Relaxed structures: R-3m SmSI(0001) on F-43m GaAs(111)A

3 cells of SmSI(0001) on 4 of GaAs(111)A, with [1-100] along [10-1]; the film is strained by +1.2% and +1.2% in the plane and −0.7% along its normal. The learned potential PET-MAD placed the film on the substrate, for up to three pairs of terminations. DFT then relaxed up to 6 Å on each side of the interface, with the rest of the substrate held and the rest of the film rigid, and the same atoms of each slab alone.

The interface (28 As, 28 Ga, 12 I, 12 S and 12 Sm atoms), relaxed in r2SCAN+rVV10:
92
Lattice="7.9899 0 0 3.9949 6.9194 0 0 0 56" pbc="T T F"
Ga 7.99 0.002 6.734
As 4 2.304 7.601
As 7.991 2.205 8.025
As 5.91 5.815 8.016
As 10.081 5.816 8.022
Ga 3.998 0.146 8.683
Ga 2.131 3.383 8.677
Ga 5.864 3.388 8.682
Ga 0.01 0 9.244
As 5.997 3.462 11.21
As 9.984 3.462 11.206
As 7.992 6.913 11.21
As 0.001 0.001 11.545
Ga 1.998 1.153 12.099
Ga 5.992 1.153 12.099
Ga 3.995 4.613 12.099
Ga 7.99 4.613 12.099
As 1.998 1.153 14.545
As 5.992 1.153 14.545
As 3.995 4.613 14.545
As 7.99 4.613 14.545
Ga 3.995 2.307 15.361
Ga 7.99 2.307 15.361
Ga 5.992 5.766 15.361
Ga 9.987 5.766 15.361
As 3.995 2.307 17.807
As 7.99 2.307 17.807
As 5.992 5.766 17.807
As 9.987 5.766 17.807
Ga 0 0 18.623
Ga 3.995 0 18.623
Ga 1.998 3.46 18.623
Ga 5.992 3.46 18.623
As 0 0 21.069
As 3.995 0 21.069
As 1.998 3.46 21.069
As 5.992 3.46 21.069
Ga 1.998 1.153 21.884
Ga 5.992 1.153 21.884
Ga 3.995 4.613 21.884
Ga 7.99 4.613 21.884
As 1.993 1.15 24.323
As 6.006 1.152 24.321
As 4.005 4.62 24.325
As 8.003 4.636 24.338
Ga 3.999 2.303 25.114
Ga 7.994 2.321 25.157
Ga 5.989 5.772 25.201
Ga 10.016 5.778 25.205
As 7.985 2.034 27.621
As 3.988 2.292 27.616
Ga 6.137 3.539 27.732
Ga 9.841 3.563 27.734
As 5.753 5.892 27.689
As 10.289 5.929 27.691
Ga 8.013 6.723 27.782
I 4.028 4.364 31.241
I 8.02 6.679 31.227
I 8.024 2.057 31.291
Sm 5.364 2.073 33.227
Sm 9.359 4.354 33.227
Sm 5.343 6.674 33.225
S 2.702 2.05 33.945
S 6.693 4.379 33.944
S 10.672 6.67 33.944
S 5.359 2.057 36.013
S 9.354 4.364 36.013
S 5.359 6.67 36.013
Sm 2.697 2.057 36.745
Sm 6.692 4.364 36.745
Sm 10.687 6.67 36.745
I 8.022 2.059 38.733
I 4.027 4.365 38.733
I 8.022 6.672 38.733
I 5.359 2.057 42.05
I 9.354 4.364 42.05
I 5.359 6.67 42.05
Sm 2.696 2.058 44.04
Sm 6.691 4.364 44.04
Sm 10.686 6.671 44.04
S 8.023 2.058 44.772
S 4.028 4.364 44.772
S 8.023 6.671 44.772
S 2.697 2.057 46.786
S 6.691 4.363 46.786
S 10.686 6.67 46.786
Sm 8.023 2.055 47.477
Sm 4.028 4.362 47.477
Sm 8.023 6.668 47.477
I 5.359 2.058 49.394
I 9.354 4.364 49.394
I 5.359 6.671 49.394

The strained slab of R-3m SmSI(0001) alone (12 I, 12 S and 12 Sm atoms), relaxed in r2SCAN+rVV10:
36
Lattice="7.9899 0 0 3.9949 6.9194 0 0 0 32" pbc="T T F"
I 8.019 2.062 6.849
I 4.024 4.368 6.849
I 8.019 6.675 6.849
Sm 5.356 2.062 8.825
Sm 9.351 4.369 8.825
Sm 5.356 6.675 8.825
S 2.693 2.062 9.551
S 6.688 4.368 9.551
S 10.683 6.675 9.551
S 5.358 2.059 11.621
S 9.353 4.365 11.621
S 5.358 6.672 11.621
Sm 2.696 2.058 12.354
Sm 6.691 4.365 12.354
Sm 10.686 6.671 12.354
I 8.021 2.06 14.342
I 4.027 4.367 14.342
I 8.021 6.673 14.342
I 5.358 2.059 17.658
I 9.353 4.365 17.658
I 5.358 6.672 17.658
Sm 2.695 2.059 19.648
Sm 6.69 4.366 19.648
Sm 10.685 6.672 19.648
S 8.022 2.059 20.381
S 4.027 4.365 20.381
S 8.022 6.672 20.381
S 2.696 2.058 22.395
S 6.691 4.365 22.395
S 10.685 6.671 22.395
Sm 8.022 2.056 23.085
Sm 4.027 4.363 23.085
Sm 8.022 6.669 23.085
I 5.358 2.059 25.003
I 9.353 4.365 25.003
I 5.358 6.672 25.003

The interface (28 As, 28 Ga, 12 I, 12 S and 12 Sm atoms), relaxed in r2SCAN+rVV10:
92
Lattice="7.9899 0 0 3.9949 6.9194 0 0 0 56" pbc="T T F"
As 4.051 2.331 6.596
As 7.944 2.33 6.598
As 5.997 5.704 6.593
Ga 0.418 0.232 7.694
Ga 3.59 0.231 7.691
Ga 2.004 2.982 7.691
Ga 5.997 3.459 7.673
As 5.994 3.458 10.127
As 9.989 3.481 10.101
As 8.008 6.909 10.104
As 11.969 6.908 10.104
Ga 1.998 1.155 10.929
Ga 5.993 1.17 10.925
Ga 4.011 4.605 10.925
Ga 7.975 4.605 10.925
As 1.998 1.153 13.383
As 5.992 1.153 13.383
As 3.995 4.613 13.383
As 7.99 4.613 13.383
Ga 3.995 2.307 14.198
Ga 7.99 2.307 14.198
Ga 5.992 5.766 14.198
Ga 9.987 5.766 14.198
As 3.995 2.307 16.644
As 7.99 2.307 16.644
As 5.992 5.766 16.644
As 9.987 5.766 16.644
Ga 0 0 17.46
Ga 3.995 0 17.46
Ga 1.998 3.46 17.46
Ga 5.992 3.46 17.46
As 0 0 19.906
As 3.995 0 19.906
As 1.998 3.46 19.906
As 5.992 3.46 19.906
Ga 1.998 1.153 20.722
Ga 5.992 1.153 20.722
Ga 3.995 4.613 20.722
Ga 7.99 4.613 20.722
As 1.998 1.153 23.168
As 5.992 1.153 23.168
As 3.995 4.613 23.168
As 7.99 4.613 23.168
Ga 5.994 5.767 23.635
Ga 4.02 2.293 24.097
Ga 7.965 2.293 24.096
Ga 9.989 5.795 24.097
As 5.998 5.771 25.92
As 4.086 2.261 26.666
As 7.921 2.276 26.669
As 10.01 5.867 26.666
Ga 2.016 3.469 26.843
Ga 5.997 3.838 27.395
Ga 7.676 6.721 27.39
Ga 4.339 6.762 27.395
As 6.003 5.774 29.123
I 3.358 1.243 31.463
I 7.362 3.369 31.461
I 11.202 5.755 31.459
Sm 8.638 1.15 33.43
Sm 4.642 3.455 33.431
Sm 8.639 5.76 33.43
S 5.976 5.761 34.127
S 5.975 1.148 34.163
S 9.97 3.455 34.168
S 8.639 1.145 36.226
S 4.644 3.451 36.226
S 8.639 5.758 36.226
Sm 5.977 1.145 36.959
Sm 9.972 3.451 36.959
Sm 5.977 5.758 36.959
I 3.312 1.146 38.947
I 7.307 3.453 38.947
I 11.302 5.759 38.947
I 8.639 1.145 42.263
I 4.644 3.452 42.263
I 8.639 5.758 42.263
Sm 5.976 1.145 44.253
Sm 9.971 3.452 44.253
Sm 5.976 5.758 44.253
S 3.313 1.145 44.986
S 7.308 3.452 44.986
S 11.303 5.758 44.986
S 5.977 1.145 47
S 9.971 3.451 47
S 5.976 5.758 47
Sm 3.313 1.143 47.69
Sm 7.308 3.449 47.69
Sm 11.303 5.756 47.69
I 8.639 1.145 49.608
I 4.644 3.452 49.608
I 8.639 5.758 49.608
